Relaxed point defects in Li2AlGaSi4As8 (P-4)

Each is one defect in a periodic cell, named by the atoms that it adds and removes. Nearby atoms may have rearranged, and its site needn't be the most stable one. Unless it was free, the lattice is the bulk crystal's, which may come from another functional.

One interstitial As atom (Al4As33Ga4Li8Si16, charge +1), loosely relaxed in r2SCAN:
65
Lattice="-11.2694 0 0 0 -11.2694 0 -5.6347 -5.6347 10.8764" pbc="T T T"
Si -2.768 -8.384 0.026
Al -11.227 -5.554 0.016
Al -11.261 -0.005 0.012
Al -5.577 -5.623 0.058
Si -2.706 -3.123 0.428
As -6.448 -1.8 0.992
As -7.097 -7.118 1.327
As -9.834 -9.793 1.408
As -4.166 -9.714 1.426
As -1.336 -7.092 1.393
As -9.768 -4.094 1.414
As -1.379 -1.482 1.452
As -4.043 -4.559 1.796
Li -8.203 -11.43 2.341
Li -2.808 -11.267 2.725
Si -11.245 -8.458 2.746
Si -5.74 -8.473 2.687
Li -8.416 -5.643 2.722
Si -11.174 -2.743 2.751
Si -5.435 -2.986 2.866
Li -2.568 -5.981 3.151
As -9.853 -12.491 3.952
As -7.036 -9.967 3.979
As -9.924 -7 4.048
As -12.516 -4.17 4.039
As -4.257 -12.641 4.083
As -12.617 -9.845 4.057
As -4.476 -7.091 4.059
As -7.006 -4.206 4.07
Ga -14.024 -14.07 5.447
Ga -8.426 -13.918 5.363
Si -5.648 -11.256 5.436
Si -11.244 -11.2 5.445
Ga -8.448 -8.453 5.416
Ga -2.92 -8.446 5.385
Si -11.229 -5.576 5.435
Si -5.677 -5.622 5.454
As -12.764 -6.919 6.694
As -9.818 -4.135 6.709
As -12.603 -12.602 6.832
As -4.278 -9.919 6.825
As -7.021 -6.967 6.846
As -4.26 -4.268 6.785
As -7.012 -12.568 6.851
As -9.847 -9.887 6.869
Li -11.47 -8.475 7.976
Si -8.377 -5.451 8.028
Li -5.676 -14.122 8.128
Si -14.157 -11.334 8.1
Si -14.115 -5.597 8.104
Li -11.232 -14.092 8.2
Si -8.426 -11.237 8.188
Li -5.625 -8.42 8.229
As -10.365 -6.3 8.806
As -12.943 -15.308 9.45
As -15.552 -12.657 9.445
As -12.801 -9.961 9.42
As -7.1 -15.459 9.539
As -9.749 -12.657 9.506
As -15.367 -7.021 9.503
As -7.137 -9.793 9.558
As -10.326 -8.241 10.248
Al -11.28 -16.476 10.751
Si -14.046 -8.511 10.783
Si -14.241 -13.993 10.865

One interstitial As atom (Al4As33Ga4Li8Si16, charge +3), relaxed in r2SCAN:
65
Lattice="-11.2694 0 0 0 -11.2694 0 -5.6347 -5.6347 10.8764" pbc="T T T"
Al -11.239 -11.257 0.047
Si -8.402 -8.402 0.03
Si -2.776 -8.444 0.026
Al -11.228 -5.599 0.012
Al -5.63 -11.146 0.127
Al -5.481 -5.675 0.069
Si -2.731 -2.89 0.067
Si -8.49 -2.753 0.116
As -9.798 -9.751 1.385
As -7.012 -7.082 1.411
As -1.346 -7.122 1.365
As -9.832 -4.161 1.442
As -4.151 -4.147 1.445
As -6.975 -1.497 1.441
As -1.382 -1.483 1.425
As -4.151 -9.726 1.47
Li -8.384 -11.225 2.696
Si -11.202 -8.421 2.719
Li -8.386 -5.603 2.744
Li -2.702 -5.64 2.699
Li -2.756 -11.255 2.753
Si -5.606 -8.41 2.76
Si -11.241 -2.826 2.756
Si -5.568 -2.817 2.781
As -9.841 -12.668 3.999
As -4.272 -6.923 4.023
As -4.251 -12.624 4.061
As -12.497 -9.88 4.054
As -6.925 -9.861 4.067
As -9.86 -7.011 4.05
As -12.565 -4.252 4.09
As -6.915 -4.234 4.074
Ga -2.901 -8.503 5.277
Ga -14.046 -14.063 5.444
Ga -8.366 -14.057 5.445
Si -11.114 -11.298 5.409
Ga -8.398 -8.444 5.45
Si -11.127 -5.591 5.427
Si -5.604 -11.269 5.451
Si -5.587 -5.589 5.489
As -12.551 -12.6 6.804
As -4.219 -9.904 6.833
As -6.947 -6.987 6.833
As -12.729 -6.845 6.782
As -9.823 -4.245 6.844
As -6.968 -12.595 6.866
As -9.828 -9.904 6.871
As -4.231 -4.219 6.866
Li -12.282 -9.42 6.953
Si -14.038 -11.293 8.057
Si -8.366 -5.602 8.06
Li -11.222 -14.072 8.205
Si -8.405 -11.266 8.173
Li -5.587 -8.442 8.217
Si -14.121 -5.531 8.239
Li -5.603 -14.058 8.299
As -11.936 -7.573 9.044
As -7.13 -15.528 9.534
As -12.717 -15.419 9.53
As -9.72 -12.693 9.496
As -15.31 -12.592 9.516
As -7.083 -9.841 9.49
As -15.399 -7.03 9.522
As -12.773 -9.886 9.615
As -9.632 -6.916 9.616

One interstitial As atom (Al4As33Ga4Li8Si16, charge -1), loosely relaxed in r2SCAN:
65
Lattice="-11.2694 0 0 0 -11.2694 0 -5.6347 -5.6347 10.8764" pbc="T T T"
Si -2.855 -8.49 0.039
Al -11.185 -5.776 0.049
Al -5.619 -5.617 0.001
Si -8.444 -2.846 0.023
Al -5.585 -0.063 0.047
Al -0.027 -0.039 0.047
As -10.174 -9 0.11
Si -2.828 -2.951 0.07
As -1.466 -7.181 1.447
As -6.994 -7.1 1.38
As -9.83 -4.197 1.421
As -1.438 -1.59 1.365
As -7.055 -1.52 1.41
As -4.207 -9.816 1.454
As -4.247 -4.21 1.455
As -10.285 -10.321 2.079
Li -2.76 -11.33 2.734
Si -11.261 -2.855 2.743
Si -5.612 -8.44 2.753
Li -8.488 -5.743 2.762
Li -2.812 -5.649 2.772
Si -5.662 -2.853 2.761
Li -8.327 -11.392 2.878
Si -11.523 -8.587 2.945
As -9.932 -12.718 4.131
As -4.337 -12.651 4.058
As -6.966 -9.843 4.085
As -10.051 -7.104 4.063
As -4.336 -6.971 4.098
As -7.002 -4.278 4.084
As -12.622 -4.234 4.083
As -12.842 -9.898 4.312
Ga -2.852 -14.071 5.47
Si -11.29 -11.292 5.483
Si -5.654 -11.264 5.491
Ga -8.49 -8.457 5.467
Si -11.311 -5.66 5.456
Si -5.668 -5.623 5.524
Ga -8.453 -2.881 5.523
Ga -2.974 -8.38 5.586
As -9.902 -4.382 6.844
As -6.97 -12.683 6.892
As -12.693 -12.57 6.851
As -9.854 -9.99 6.867
As -4.388 -9.846 6.917
As -12.702 -6.96 6.867
As -7.057 -7.003 6.884
As -4.261 -4.269 6.915
Li -11.184 -14.02 8.058
Si -14.013 -11.056 8.051
Li -11.222 -8.416 8.105
Si -8.413 -11.329 8.183
Si -8.532 -5.714 8.2
Si -14.053 -5.602 8.216
Li -5.555 -14.089 8.432
Li -5.708 -8.403 8.357
As -12.496 -15.541 9.369
As -15.194 -12.474 9.374
As -7.219 -15.554 9.506
As -9.784 -12.697 9.513
As -12.677 -9.75 9.488
As -7.109 -9.953 9.575
As -9.779 -7.161 9.562
As -15.375 -7.029 9.561
Si -13.722 -13.947 10.579

One interstitial As atom (Al4As33Ga4Li8Si16, charge -3), loosely relaxed in r2SCAN:
65
Lattice="-11.2694 0 0 0 -11.2694 0 -5.6347 -5.6347 10.8764" pbc="T T T"
Si -8.503 -2.854 0
Al -5.622 -11.243 0.073
As -1.405 -7.161 1.331
As -6.98 -7.125 1.326
As -4.23 -4.17 1.273
As -1.389 -1.523 1.347
As -9.837 -9.772 1.388
As -4.161 -9.786 1.417
As -9.901 -4.198 1.374
As -7.089 -1.51 1.368
Li -2.842 -5.68 2.601
Si -5.626 -2.853 2.649
Li -8.495 -11.306 2.719
Li -2.744 -11.299 2.707
Si -11.253 -8.406 2.718
Si -5.57 -8.433 2.721
Li -8.403 -5.662 2.655
Si -11.324 -2.899 2.721
As -4.224 -12.758 3.949
As -6.79 -10.067 3.872
As -9.974 -12.713 4.006
As -12.539 -9.89 4.044
As -4.279 -6.991 4.045
As -9.988 -6.906 3.98
As -12.724 -4.266 3.991
As -6.917 -4.281 3.998
Si -5.536 -11.406 5.338
Si -11.329 -5.582 5.347
Ga -2.815 -8.486 5.395
Ga -8.432 -2.86 5.378
Ga -2.859 -2.873 5.422
Si -11.18 -11.258 5.482
Si -5.593 -5.613 5.479
As -8.67 -10.018 5.562
Ga -9.445 -7.851 6.29
As -12.691 -12.7 6.713
As -7.048 -6.968 6.67
As -6.943 -12.72 6.773
As -4.241 -10.002 6.776
As -12.701 -6.932 6.77
As -9.896 -4.297 6.786
As -4.258 -4.246 6.844
As -10.621 -10.343 7.522
Si -8.409 -11.166 7.84
Si -14.045 -11.33 8.075
Li -5.629 -8.398 8.054
Si -8.419 -5.678 8.062
Si -14.091 -5.609 8.129
Li -5.62 -14.098 8.244
Li -11.226 -14.032 8.178
Li -11.331 -8.181 8.264
As -9.581 -12.717 9.429
As -7.122 -9.812 9.374
As -12.734 -15.48 9.487
As -7.098 -15.535 9.467
As -15.384 -12.681 9.479
As -12.784 -9.849 9.459
As -15.404 -7.048 9.462
As -9.737 -6.958 9.556
Al -11.184 -11.339 10.697
Si -8.407 -14.154 10.849
Al -5.673 -11.267 10.807
Si -8.43 -8.461 10.825
Si -14.065 -14.09 10.874
Al -16.88 -5.64 10.858

One interstitial As atom (Al4As33Ga4Li8Si16, charge +2, atomic moments summing to 0.5 μB), loosely relaxed in r2SCAN:
65
Lattice="-11.2694 0 0 0 -11.2694 0 -5.6347 -5.6347 10.8764" pbc="T T T"
Si -8.426 -8.408 0.048
Si -2.773 -8.441 0.042
Al -5.53 -5.665 0.045
Al -11.24 -5.626 0.031
Si -2.72 -2.853 0.044
Al -11.218 -11.244 0.058
Al -5.659 -11.204 0.052
Si -8.461 -2.776 0.078
As -9.789 -9.761 1.431
As -4.187 -9.754 1.425
As -7.023 -7.075 1.419
As -1.37 -7.118 1.418
As -9.828 -4.153 1.423
As -4.167 -4.123 1.397
As -6.998 -1.491 1.435
As -1.374 -1.475 1.428
Li -8.379 -11.239 2.736
Li -2.773 -11.239 2.737
Si -11.209 -8.426 2.747
Si -5.606 -8.42 2.733
Li -2.735 -5.598 2.704
Si -11.234 -2.822 2.744
Li -8.402 -5.594 2.753
Si -5.57 -2.801 2.759
As -9.862 -12.667 4.014
As -4.258 -6.952 4.013
As -4.251 -12.622 4.063
As -12.51 -9.887 4.073
As -6.921 -9.843 4.069
As -9.867 -7.005 4.068
As -12.554 -4.24 4.087
As -6.9 -4.229 4.064
Ga -2.881 -8.499 5.318
Ga -14.04 -14.063 5.447
Ga -8.369 -14.055 5.433
Si -11.142 -11.309 5.436
Si -5.605 -11.252 5.447
Si -11.13 -5.575 5.442
Ga -8.395 -8.429 5.464
Si -5.569 -5.602 5.465
As -12.58 -12.612 6.845
As -6.995 -12.562 6.84
As -6.929 -6.969 6.835
As -12.732 -6.811 6.768
As -4.222 -4.239 6.846
As -9.837 -9.899 6.871
As -4.216 -9.926 6.853
As -9.795 -4.24 6.858
Li -12.299 -9.448 7.036
Si -14.105 -11.354 8.134
Si -8.289 -5.545 8.092
Li -11.213 -14.079 8.217
Li -5.63 -14.058 8.163
Si -8.413 -11.251 8.181
Li -5.574 -8.436 8.216
Si -14.108 -5.538 8.238
As -11.745 -7.663 8.909
As -12.74 -15.41 9.533
As -7.044 -15.442 9.543
As -15.422 -12.705 9.519
As -9.717 -12.685 9.508
As -7.068 -9.844 9.497
As -15.388 -7.023 9.528
As -12.851 -9.971 9.608
As -9.526 -6.816 9.633

One interstitial As atom (Al4As33Ga4Li8Si16, charge -2, atomic moments summing to 0.5 μB), loosely relaxed in r2SCAN:
65
Lattice="-11.2694 0 0 0 -11.2694 0 -5.6347 -5.6347 10.8764" pbc="T T T"
Si -8.438 -8.449 -0.001
Si -8.485 -2.869 0.019
Al -11.248 -0.003 0.001
Al -5.635 -11.242 0.053
As -6.993 -7.121 1.335
As -4.229 -4.164 1.286
As -1.398 -1.531 1.343
As -9.839 -9.758 1.404
As -4.15 -9.76 1.365
As -1.417 -7.134 1.356
As -9.904 -4.201 1.388
As -7.087 -1.501 1.384
Li -2.86 -5.666 2.637
Li -8.503 -11.29 2.741
Li -2.78 -11.304 2.671
Si -11.28 -8.42 2.731
Si -5.538 -8.42 2.69
Li -8.434 -5.692 2.684
Si -11.327 -2.891 2.728
Si -5.628 -2.856 2.662
As -6.645 -10.157 3.772
As -4.183 -12.801 3.957
As -9.993 -12.692 4.014
As -12.604 -9.889 4.026
As -10.038 -6.906 4.041
As -12.721 -4.264 4.006
As -6.953 -4.279 3.988
As -4.298 -6.986 4.069
Si -5.482 -11.449 5.342
As -8.471 -10.102 5.421
Ga -2.822 -8.473 5.418
Si -11.352 -5.548 5.392
Ga -8.444 -2.852 5.382
Ga -2.865 -2.916 5.449
Si -11.311 -11.308 5.46
Si -5.66 -5.625 5.463
Ga -9.27 -8.023 6.098
As -12.728 -12.715 6.757
As -6.927 -12.747 6.778
As -4.25 -9.999 6.778
As -12.704 -6.92 6.788
As -7.086 -6.938 6.778
As -9.904 -4.263 6.816
As -4.284 -4.305 6.847
As -10.523 -10.234 7.345
Si -8.369 -11.153 7.817
Si -14.054 -11.303 8.094
Li -5.629 -8.415 8.063
Si -8.412 -5.581 8.133
Li -5.581 -14.103 8.232
Li -11.246 -14.03 8.211
Si -14.115 -5.636 8.156
Li -11.338 -8.191 8.261
As -9.6 -12.666 9.396
As -7.116 -9.809 9.379
As -12.759 -15.486 9.486
As -7.08 -15.475 9.497
As -15.391 -12.661 9.491
As -12.768 -9.836 9.457
As -15.423 -7.072 9.489
As -9.743 -6.955 9.521
Al -11.19 -11.323 10.724
Si -8.419 -14.085 10.831
Al -5.682 -11.257 10.822
Si -8.439 -8.463 10.811

One interstitial Ga atom (Al4As32Ga5Li8Si16, charge +3), relaxed in r2SCAN:
65
Lattice="-11.2694 0 0 0 -11.2694 0 -5.6347 -5.6347 10.8764" pbc="T T T"
Al -5.643 -5.629 0.015
Si -8.425 -2.853 0.025
Si -2.826 -2.799 0.022
Al -5.609 -0.028 0.025
As -9.822 -9.813 1.315
As -1.429 -7.119 1.323
As -4.164 -9.809 1.385
As -7.086 -7.122 1.372
As -9.826 -4.203 1.383
As -4.208 -4.152 1.38
As -7.037 -1.514 1.391
As -1.422 -1.447 1.377
Si -11.25 -8.46 2.552
Si -5.629 -8.465 2.63
Si -11.264 -2.827 2.627
Li -8.458 -11.283 2.664
Li -2.801 -5.653 2.669
Si -5.619 -2.834 2.72
Li -2.797 -11.256 2.794
Li -8.423 -5.653 2.781
As -6.905 -9.942 3.94
As -4.37 -6.972 3.939
As -12.65 -4.181 3.947
As -9.895 -12.726 3.951
As -4.307 -12.667 4.049
As -12.499 -9.815 4.12
As -9.995 -7.073 4.095
As -6.946 -4.239 4.063
Si -11.221 -11.473 5.394
Si -5.635 -11.296 5.43
Ga -8.182 -8.502 5.4
Ga -3.07 -8.424 5.381
Si -5.627 -5.63 5.44
Si -11.311 -5.446 5.375
Ga -8.439 -2.83 5.416
Ga -2.822 -2.811 5.419
Ga -11.231 -8.443 5.755
As -9.708 -10.105 6.697
As -12.816 -6.831 6.676
As -12.65 -12.661 6.837
As -7.061 -12.589 6.815
As -4.271 -9.971 6.835
As -9.863 -4.285 6.819
As -4.18 -4.347 6.814
As -6.971 -6.969 6.86
Li -5.62 -14.104 8.104
Si -14.07 -11.292 8.129
Si -8.454 -5.648 8.136
Li -11.244 -14.11 8.174
Li -5.605 -8.474 8.183
Si -8.385 -11.315 8.298
Li -11.259 -8.485 8.267
Si -14.11 -5.616 8.289
As -7.118 -15.476 9.428
As -15.413 -12.712 9.431
As -12.714 -15.482 9.518
As -9.797 -12.703 9.515
As -12.773 -9.875 9.476
As -7.103 -9.815 9.524
As -15.408 -7.099 9.52
As -9.771 -7.051 9.474
Si -14.078 -14.076 10.841
Si -8.443 -14.126 10.847
Al -16.861 -11.286 10.841
Al -5.655 -5.639 10.827

One interstitial Ga atom (Al4As32Ga5Li8Si16, charge +1), loosely relaxed in r2SCAN:
65
Lattice="-11.2694 0 0 0 -11.2694 0 -5.6347 -5.6347 10.8764" pbc="T T T"
Si -2.747 -8.425 0.004
Al -11.254 -5.612 0.001
As -4.157 -9.759 1.338
As -7.045 -7.075 1.349
As -7.02 -1.51 1.32
As -9.857 -9.771 1.362
As -1.348 -7.118 1.386
As -9.854 -4.152 1.405
As -4.227 -4.123 1.359
As -1.426 -1.505 1.389
Ga -7.207 -10.126 1.503
Li -2.806 -5.631 2.635
Li -2.806 -11.259 2.702
Si -5.576 -8.395 2.703
Li -8.445 -5.638 2.717
Si -11.324 -2.872 2.728
Si -5.617 -2.81 2.736
Si -11.245 -8.443 2.766
Li -8.57 -11.434 2.962
As -4.29 -12.638 4.037
As -12.599 -9.874 4.045
As -4.259 -6.959 4.03
As -6.972 -4.234 4.034
As -10.06 -12.759 4.129
As -6.935 -9.794 4.129
As -9.924 -6.998 4.069
As -12.65 -4.288 4.053
Ga -14.08 -14.086 5.444
Ga -2.814 -8.432 5.418
Si -5.62 -5.607 5.426
Si -11.301 -11.263 5.468
Si -5.622 -11.293 5.455
Ga -8.482 -8.407 5.51
Si -11.283 -5.634 5.455
Ga -8.459 -2.846 5.457
As -12.671 -12.598 6.847
As -7.031 -12.615 6.821
As -9.891 -9.944 6.845
As -4.256 -9.911 6.803
As -12.655 -6.989 6.835
As -6.98 -6.947 6.826
As -4.254 -4.28 6.832
As -9.882 -4.311 6.851
Si -8.437 -11.269 8.148
Si -14.105 -11.25 8.125
Si -14.102 -5.649 8.11
Si -8.413 -5.63 8.131
Li -11.234 -14.051 8.167
Li -5.653 -14.1 8.169
Li -11.29 -8.473 8.172
Li -5.636 -8.46 8.171
As -12.77 -15.474 9.396
As -15.46 -12.642 9.433
As -9.724 -7.1 9.409
As -7.111 -15.496 9.499
As -9.74 -12.68 9.496
As -7.115 -9.851 9.487
As -12.786 -9.843 9.475
As -15.418 -7.055 9.476
Al -11.155 -5.638 10.74
Si -14.097 -14.018 10.786
Al -11.249 -11.239 10.834
Si -14.124 -8.474 10.865
Si -8.435 -8.462 10.865
Al -5.644 -5.679 10.868

One interstitial Ga atom (Al4As32Ga5Li8Si16, charge +2, atomic moments summing to 0.6 μB), loosely relaxed in r2SCAN:
65
Lattice="-11.2694 0 0 0 -11.2694 0 -5.6347 -5.6347 10.8764" pbc="T T T"
Al -11.267 -5.61 0.013
As -9.855 -9.743 1.33
As -6.987 -1.507 1.316
As -4.184 -9.768 1.37
As -1.359 -7.159 1.373
As -7.048 -7.089 1.361
As -9.854 -4.143 1.412
As -4.234 -4.125 1.356
As -1.425 -1.504 1.393
Ga -7.247 -10.146 1.492
Li -2.784 -5.625 2.621
Li -2.798 -11.264 2.704
Si -5.554 -8.365 2.723
Li -8.441 -5.627 2.716
Si -11.322 -2.864 2.736
Si -11.25 -8.449 2.78
Si -5.601 -2.816 2.756
Li -8.57 -11.445 2.957
As -4.273 -12.641 4.038
As -4.234 -6.939 4.032
As -6.968 -4.232 4.041
As -10.058 -12.756 4.141
As -12.599 -9.884 4.054
As -6.911 -9.787 4.084
As -9.934 -6.984 4.051
As -12.646 -4.28 4.059
Si -5.611 -11.307 5.443
Ga -14.076 -8.429 5.421
Si -5.615 -5.609 5.428
Ga -14.076 -14.085 5.451
Si -11.302 -11.272 5.483
Ga -8.504 -8.399 5.476
Si -11.282 -5.629 5.458
Ga -8.459 -2.847 5.461
As -7.028 -12.612 6.813
As -9.881 -9.937 6.835
As -4.266 -9.9 6.79
As -12.648 -6.984 6.841
As -6.974 -6.974 6.808
As -4.251 -4.279 6.835
As -12.675 -12.603 6.868
As -9.88 -4.312 6.854
Si -8.431 -11.264 8.141
Si -14.109 -11.228 8.121
Si -14.103 -5.65 8.115
Si -8.403 -5.64 8.111
Li -11.238 -14.072 8.19
Li -5.656 -14.098 8.162
Li -11.293 -8.48 8.174
Li -5.637 -8.466 8.179
As -15.476 -12.619 9.418
As -9.708 -7.109 9.392
As -12.786 -15.485 9.467
As -7.113 -15.496 9.491
As -9.749 -12.674 9.483
As -7.119 -9.853 9.495
As -12.793 -9.837 9.492
As -15.423 -7.05 9.471
Al -11.124 -5.677 10.743
Si -14.126 -13.973 10.776
Al -11.252 -11.246 10.833
Si -8.415 -14.075 10.857
Si -14.138 -8.456 10.867
Si -8.432 -8.461 10.872
Al -5.649 -5.688 10.86

One interstitial Al atom (Al5As32Ga4Li8Si16, charge +3), relaxed in r2SCAN:
65
Lattice="-11.2694 0 0 0 -11.2694 0 -5.6347 -5.6347 10.8764" pbc="T T T"
Si -2.805 -8.46 0.031
Al -11.27 -5.66 0.028
Al -5.633 -5.608 0.032
Si -2.841 -2.815 0.031
As -7.098 -7.129 1.343
As -9.8 -4.155 1.344
As -9.867 -9.77 1.371
As -4.214 -9.828 1.359
As -1.441 -7.113 1.421
As -4.194 -4.161 1.435
As -7.044 -1.501 1.372
As -1.418 -1.453 1.352
Li -8.449 -11.263 2.603
Si -5.62 -8.425 2.583
Si -11.287 -2.858 2.577
Li -2.81 -11.279 2.719
Si -11.276 -8.457 2.708
Li -8.445 -5.645 2.701
Si -5.633 -2.813 2.713
Li -2.811 -5.644 2.795
As -4.292 -12.657 4.034
As -12.631 -9.859 4.031
As -4.361 -7.061 4.022
As -9.976 -6.976 4.008
As -6.947 -4.279 4.014
As -12.56 -4.194 4.027
As -10.039 -12.728 4.128
As -6.877 -9.792 4.148
Al -8.445 -11.282 5.242
Ga -2.827 -8.432 5.422
Ga -8.423 -8.208 5.439
Si -11.291 -5.626 5.44
Si -5.629 -5.642 5.44
Ga -8.508 -3.057 5.426
Ga -2.819 -2.823 5.418
Si -11.445 -11.29 5.479
Si -5.468 -11.239 5.491
As -7.059 -12.562 6.797
As -9.83 -9.995 6.787
As -12.671 -6.969 6.798
As -4.225 -4.315 6.787
As -12.711 -12.652 6.888
As -4.184 -9.891 6.894
As -6.974 -6.932 6.906
As -9.93 -4.347 6.901
Li -5.622 -14.127 8.121
Li -11.261 -8.439 8.106
Si -14.084 -5.64 8.128
Li -11.267 -14.078 8.201
Si -14.079 -11.273 8.206
Li -5.633 -8.474 8.204
Si -8.452 -5.64 8.204
Si -8.445 -11.28 8.319
As -12.777 -15.486 9.466
As -7.133 -15.453 9.486
As -15.455 -12.685 9.477
As -9.802 -12.71 9.545
As -12.717 -9.839 9.474
As -7.111 -9.826 9.545
As -9.788 -7.084 9.481
As -15.407 -7.045 9.465
Si -14.116 -14.103 10.834
Si -14.063 -8.437 10.835
Al -11.288 -5.649 10.838
Al -5.621 -5.619 10.836

One interstitial Si atom (Al4As32Ga4Li8Si17, charge +4), relaxed in r2SCAN:
65
Lattice="-11.2694 0 0 0 -11.2694 0 -5.6347 -5.6347 10.8764" pbc="T T T"
Si -2.806 -8.449 0.043
Al -11.272 -5.67 0.038
Al -5.622 -5.6 0.049
Si -2.838 -2.829 0.051
As -4.219 -9.843 1.339
As -7.12 -7.126 1.317
As -9.778 -4.154 1.319
As -1.415 -1.438 1.339
As -9.874 -9.77 1.38
As -1.457 -7.098 1.447
As -7.042 -1.498 1.385
As -4.173 -4.18 1.478
Si -5.65 -8.444 2.525
Si -11.261 -2.839 2.524
Li -8.45 -11.257 2.608
Li -2.815 -11.278 2.704
Si -11.283 -8.453 2.708
Li -8.445 -5.644 2.69
Si -5.627 -2.813 2.716
Li -2.801 -5.656 2.896
As -4.281 -12.653 4.028
As -12.645 -9.86 4.016
As -4.416 -7.127 4.024
As -9.995 -6.948 3.994
As -6.929 -4.303 4.004
As -12.511 -4.126 4.033
As -10.06 -12.801 4.243
As -6.842 -9.724 4.26
Si -8.441 -11.279 5.136
Ga -2.824 -8.442 5.421
Si -5.627 -5.656 5.443
Si -11.3 -5.616 5.443
Ga -8.504 -3.177 5.445
Ga -2.824 -2.81 5.421
Si -11.511 -11.294 5.49
Si -5.4 -11.23 5.511
Ga -8.442 -8.103 5.46
As -7.133 -12.479 6.694
As -9.758 -10.072 6.682
As -12.678 -6.968 6.783
As -4.219 -4.322 6.767
As -12.733 -12.662 6.914
As -4.156 -9.874 6.924
As -6.967 -6.908 6.942
As -9.944 -4.38 6.942
Li -5.659 -14.111 8.042
Li -11.224 -8.454 8.033
Si -14.085 -5.641 8.119
Li -11.265 -14.072 8.206
Si -14.076 -11.271 8.237
Li -5.635 -8.476 8.21
Si -8.452 -5.643 8.253
Si -8.442 -11.277 8.358
As -12.782 -15.489 9.456
As -7.129 -15.425 9.49
As -15.48 -12.692 9.465
As -12.684 -9.833 9.465
As -9.794 -7.118 9.487
As -15.402 -7.041 9.459
As -9.808 -12.71 9.555
As -7.101 -9.824 9.559
Si -14.133 -14.113 10.817
Si -14.045 -8.426 10.822
Al -11.296 -5.66 10.825
Al -5.616 -5.607 10.823

One interstitial Si atom (Al4As32Ga4Li8Si17, charge +3, atomic moments summing to 0.5 μB), relaxed in r2SCAN:
65
Lattice="-11.2694 0 0 0 -11.2694 0 -5.6347 -5.6347 10.8764" pbc="T T T"
Si -2.805 -8.463 0.028
Al -11.262 -5.661 0.025
Al -5.636 -5.607 0.037
Si -2.839 -2.816 0.035
As -7.097 -7.122 1.348
As -9.8 -4.159 1.349
As -9.857 -9.785 1.381
As -4.216 -9.824 1.357
As -1.432 -7.121 1.408
As -4.197 -4.159 1.434
As -7.048 -1.492 1.383
As -1.418 -1.463 1.358
Si -5.597 -8.397 2.582
Si -11.31 -2.886 2.585
Li -8.439 -11.258 2.651
Li -2.814 -11.278 2.699
Si -11.277 -8.463 2.701
Li -8.447 -5.645 2.704
Si -5.633 -2.813 2.714
Li -2.804 -5.654 2.758
As -4.272 -12.666 4.022
As -12.653 -9.851 4.016
As -9.991 -6.968 3.997
As -4.344 -7.043 4.025
As -6.938 -4.287 4.007
As -12.586 -4.214 4.034
As -10.038 -12.738 4.144
As -6.859 -9.775 4.174
Si -8.445 -11.273 5.233
Ga -2.825 -8.427 5.425
Ga -8.432 -8.181 5.436
Si -11.303 -5.633 5.443
Si -5.619 -5.633 5.439
Ga -8.495 -3.077 5.436
Ga -2.823 -2.828 5.424
Si -11.474 -11.29 5.452
Si -5.433 -11.238 5.474
As -7.085 -12.538 6.769
As -9.813 -10.014 6.758
As -12.67 -6.978 6.81
As -4.227 -4.309 6.797
As -12.71 -12.653 6.882
As -4.178 -9.888 6.892
As -6.971 -6.925 6.899
As -9.934 -4.356 6.898
Li -5.635 -14.115 8.118
Li -11.252 -8.447 8.114
Si -14.086 -5.641 8.133
Li -11.265 -14.08 8.194
Si -14.076 -11.273 8.205
Li -5.637 -8.474 8.196
Si -8.452 -5.641 8.204
Si -8.449 -11.278 8.34
As -12.779 -15.483 9.466
As -7.133 -15.454 9.486
As -15.452 -12.689 9.473
As -12.72 -9.838 9.478
As -9.787 -7.084 9.484
As -15.411 -7.047 9.467
As -9.809 -12.711 9.552
As -7.108 -9.824 9.553
Si -14.115 -14.106 10.843
Si -14.069 -8.433 10.846
Al -11.292 -5.645 10.841
Al -5.622 -5.624 10.843

As in place of one Li atom (Al4As33Ga4Li7Si16, charge +2), relaxed in r2SCAN:
64
Lattice="-11.2694 0 0 0 -11.2694 0 -5.6347 -5.6347 10.8764" pbc="T T T"
Al -11.266 -11.251 0.02
Al -5.67 -11.203 0.043
Si -8.472 -8.443 0.008
Al -5.607 -5.668 0.037
Si -8.487 -2.782 0.03
Si -2.798 -2.832 0.032
As -9.835 -9.785 1.404
As -4.187 -9.781 1.386
As -7.053 -7.129 1.392
As -1.418 -7.112 1.381
As -9.832 -4.158 1.383
As -4.223 -4.137 1.387
As -7.046 -1.487 1.38
As -1.408 -1.494 1.396
Li -8.451 -11.281 2.723
Li -2.826 -11.298 2.708
Si -5.616 -8.452 2.71
Si -11.268 -8.447 2.7
Li -8.417 -5.619 2.712
Li -2.811 -5.634 2.699
Si -11.265 -2.836 2.721
Si -5.637 -2.814 2.732
As -9.961 -12.651 4.034
As -12.612 -9.879 4.006
As -6.958 -9.875 4.019
As -9.938 -6.997 4.006
As -4.296 -7.006 4.03
As -12.603 -4.266 4.048
As -4.316 -12.649 4.053
As -6.959 -4.236 4.062
Ga -8.382 -8.359 5.347
Ga -8.459 -14.067 5.422
Si -11.335 -11.292 5.402
Si -5.656 -11.264 5.44
Ga -2.87 -8.531 5.378
Si -11.206 -5.616 5.43
Si -5.611 -5.631 5.441
Ga -2.809 -2.823 5.414
As -9.787 -9.984 6.684
As -12.663 -12.622 6.83
As -7.053 -12.584 6.827
As -4.278 -9.934 6.831
As -12.715 -6.953 6.764
As -6.987 -6.969 6.832
As -9.865 -4.276 6.835
As -4.184 -4.335 6.817
Li -5.613 -14.103 8.098
Si -14.16 -11.335 8.102
Si -8.372 -5.563 8.107
Li -11.265 -14.087 8.168
Si -8.444 -11.276 8.196
As -11.23 -8.475 8.205
Li -5.63 -8.453 8.186
Si -14.084 -5.629 8.221
As -12.76 -15.451 9.496
As -7.074 -15.441 9.489
As -15.46 -12.718 9.484
As -9.79 -12.692 9.488
As -7.133 -9.826 9.489
As -15.429 -7.047 9.499
As -12.907 -9.978 9.564
As -9.658 -6.87 9.575
Si -8.435 -14.08 10.872
Al -5.634 -11.263 10.871
